Relaxed surfaces of Ni2GaO4 (Fd-3m)

Miller indices refer to the conventional cell with roughly a = 8.1 Å. A slab's termination, or an adsorbate's site, needn't be the most stable one. Unless it was free, the lattice is the bulk crystal's, which may come from another functional.

A (100) slab (8 Ga, 16 Ni and 32 O atoms, net moment 1.6 μB), relaxed in PBEsol with the first 21 atoms held:
56
Lattice="5.6912 0 0 0 5.6912 0 0 0 29.7981" pbc="T T F"
O 4.268 1.517 12.185
Ni 2.849 2.846 12.241
Ni 5.688 2.846 12.241
O 4.268 4.174 12.185
O 1.423 1.521 12.302
O 1.423 4.17 12.302
Ga 4.268 0 13.294
Ni 1.423 1.42 14.346
O 0.098 2.846 14.285
O 2.748 2.846 14.285
Ni 1.423 4.271 14.346
O 0.094 0 14.403
O 2.751 0 14.403
Ga 4.268 2.846 15.395
Ni 0.003 0 16.444
Ni 2.843 0 16.444
O 1.423 1.329 16.387
O 1.423 4.363 16.387
O 4.268 1.325 16.505
O 4.268 4.367 16.505
Ga 1.423 2.846 17.496
O 4.268 1.173 7.615
O 4.268 4.518 7.615
O 1.423 1.272 7.802
O 1.423 4.419 7.802
Ni 0.044 0 7.939
Ni 2.802 0 7.939
Ga 4.268 2.846 8.219
Ga 1.423 2.846 8.786
O 3 2.846 9.757
O 5.537 2.846 9.757
O 2.887 0 10.032
O 5.65 0 10.032
Ni 4.268 1.326 10.261
Ni 4.268 4.366 10.261
Ga 1.423 0 11.192
O 2.961 0 18.442
O 5.575 0 18.442
Ni 4.268 1.424 18.542
Ni 4.268 4.268 18.542
O 2.947 2.846 18.651
O 5.59 2.846 18.651
Ga 1.423 0 19.478
O 1.423 1.535 20.512
O 1.423 4.156 20.512
O 4.268 1.514 20.612
Ni 0.006 2.846 20.606
Ni 2.839 2.846 20.606
O 4.268 4.177 20.612
Ga 4.268 0 21.783
O 0.23 2.846 22.46
O 2.616 2.846 22.46
Ni 1.423 1.428 22.566
Ni 1.423 4.263 22.566
O 0.196 0 22.725
O 2.65 0 22.725

A (100) slab (8 Ga, 16 Ni and 32 O atoms, net moment 3.3 μB), relaxed in PBEsol with the first 21 atoms held:
56
Lattice="5.6912 0 0 0 5.6912 0 0 0 29.7986" pbc="T T F"
O 2.944 0 12.184
O 5.593 0 12.184
Ni 4.268 1.426 12.245
Ni 4.268 4.265 12.245
O 2.94 2.846 12.302
O 5.597 2.846 12.302
Ga 1.423 0 13.294
O 4.268 1.517 14.286
Ni 2.849 2.846 14.342
Ni 5.688 2.846 14.342
O 4.268 4.174 14.286
O 1.423 1.521 14.404
O 1.423 4.17 14.404
Ga 4.268 0 15.395
Ni 1.423 1.42 16.448
O 0.098 2.846 16.387
O 2.748 2.846 16.387
Ni 1.423 4.271 16.448
O 0.094 0 16.504
O 2.751 0 16.504
Ga 4.268 2.846 17.496
O 0.252 0 7.673
O 2.594 0 7.673
O 0.142 2.846 7.824
O 2.704 2.846 7.824
Ni 1.423 1.473 7.989
Ni 1.423 4.218 7.989
Ga 4.268 0 8.253
Ga 4.268 2.846 8.813
O 4.268 1.278 9.799
O 4.268 4.413 9.799
O 1.423 1.391 10.06
O 1.423 4.3 10.06
Ni 0.108 0 10.245
Ni 2.737 0 10.245
Ga 1.423 2.846 11.211
O 1.423 1.312 18.444
O 1.423 4.379 18.444
Ni 0.004 0 18.539
Ni 2.842 0 18.539
O 4.268 1.321 18.655
O 4.268 4.371 18.655
Ga 1.423 2.846 19.479
O 2.96 2.846 20.511
O 5.577 2.846 20.511
O 2.94 0 20.611
O 5.597 0 20.611
Ni 4.268 1.43 20.602
Ni 4.268 4.262 20.602
Ga 1.423 0 21.782
O 4.268 1.651 22.449
O 4.268 4.041 22.449
Ni 2.85 2.846 22.56
Ni 5.687 2.846 22.56
O 1.423 1.619 22.721
O 1.423 4.072 22.721

A (100) slab (16 Ga, 32 Ni and 64 O atoms, net moment 4.2 μB), relaxed in PBEsol:
112
Lattice="8.0486 0 0 0 8.0486 0 0 0 30.7901" pbc="T T F"
O 7.861 1.824 7.566
O 2.2 4.212 7.566
O 4.184 2.117 7.929
O 5.877 3.92 7.929
O 0.104 6.196 7.929
O 1.908 7.889 7.929
Ni 0.021 0.009 8.068
Ni 6.046 2.033 8.068
Ni 4.015 4.004 8.068
Ni 1.992 6.027 8.068
O 6.218 0.182 8.245
Ga 1.006 3.018 8.197
O 3.843 5.855 8.245
Ga 3.13 0.894 8.873
Ga 6.93 5.142 8.873
O 1.907 2.117 9.679
O 0.105 3.92 9.679
Ni 6.063 0.026 10.106
Ni 3.998 6.01 10.106
O 5.959 6.114 10.128
O 4.102 7.971 10.128
O 8.001 0.073 10.152
O 6.109 1.965 10.152
O 3.951 4.072 10.152
O 2.059 5.963 10.152
Ni 8.024 1.987 10.351
Ni 2.037 4.049 10.351
Ga 5.03 3.018 11.24
Ga 1.006 7.043 11.24
O 4.085 6.097 12.076
O 5.976 7.988 12.076
Ni 4.02 0.004 12.197
Ni 6.041 6.032 12.197
O 2.076 0.094 12.301
O 3.93 1.949 12.301
Ni 1.996 2.029 12.325
O 0.079 2.092 12.271
O 1.933 3.945 12.271
Ni 0.017 4.008 12.325
O 6.131 4.088 12.301
O 7.985 5.942 12.301
Ga 7.003 0.967 13.301
Ga 3.057 5.07 13.301
O 3.968 0.057 14.238
O 6.093 5.98 14.238
Ni 2.011 0.001 14.348
O 2.079 1.945 14.328
Ni 4.024 2.013 14.348
Ni 6.037 4.023 14.348
O 7.982 4.091 14.328
Ni 0.001 6.036 14.348
O 5.966 2.064 14.397
O 4.095 3.972 14.397
O 1.96 6.107 14.397
O 0.052 7.978 14.397
Ga 1.006 3.018 15.434
Ga 5.03 7.043 15.357
Ni 6.035 2.011 16.442
O 4.076 2.082 16.393
Ni 4.025 4.025 16.442
O 5.985 3.954 16.393
Ni 2.013 6.037 16.442
O 0.07 6.088 16.393
Ni -0.001 8.048 16.442
O 1.942 7.997 16.393
O 6.104 0.067 16.463
O 3.957 5.969 16.463
O 7.992 1.956 16.552
O 2.069 4.081 16.552
Ga 2.979 1.045 17.489
Ga 7.082 4.991 17.489
O 7.954 0.063 18.489
O 6.1 1.918 18.489
O 3.961 4.119 18.489
O 2.107 5.973 18.489
Ni 4.041 6.053 18.465
O 5.957 6.116 18.52
O 4.104 7.969 18.52
Ni 6.02 8.032 18.465
Ni 8.044 2.008 18.593
Ni 2.016 4.029 18.593
O 1.952 2.073 18.714
O 0.06 3.964 18.714
Ga 5.03 3.018 19.55
Ga 1.006 7.043 19.55
Ni 3.999 0.025 20.439
Ni 6.061 6.012 20.439
O 2.085 0.047 20.638
O 3.977 1.939 20.638
O 6.084 4.097 20.638
O 7.976 5.989 20.638
Ni 2.038 1.986 20.684
O 0.078 2.09 20.662
O 1.934 3.947 20.662
Ni 8.023 4.05 20.684
O 4.129 6.141 21.111
O 5.932 7.944 21.111
Ga 7.155 1.118 21.917
Ga 2.906 4.918 21.917
O 2.194 1.831 22.545
O 7.867 4.206 22.545
Ga 5.03 7.043 22.593
Ni 4.045 2.003 22.722
Ni 6.016 4.034 22.722
Ni 8.039 6.057 22.722
Ni 2.022 8.028 22.722
O 5.932 2.172 22.861
O 4.129 3.865 22.861
O 1.853 6.141 22.861
O 0.16 7.944 22.861
O 3.836 0.188 23.224
O 6.225 5.848 23.224
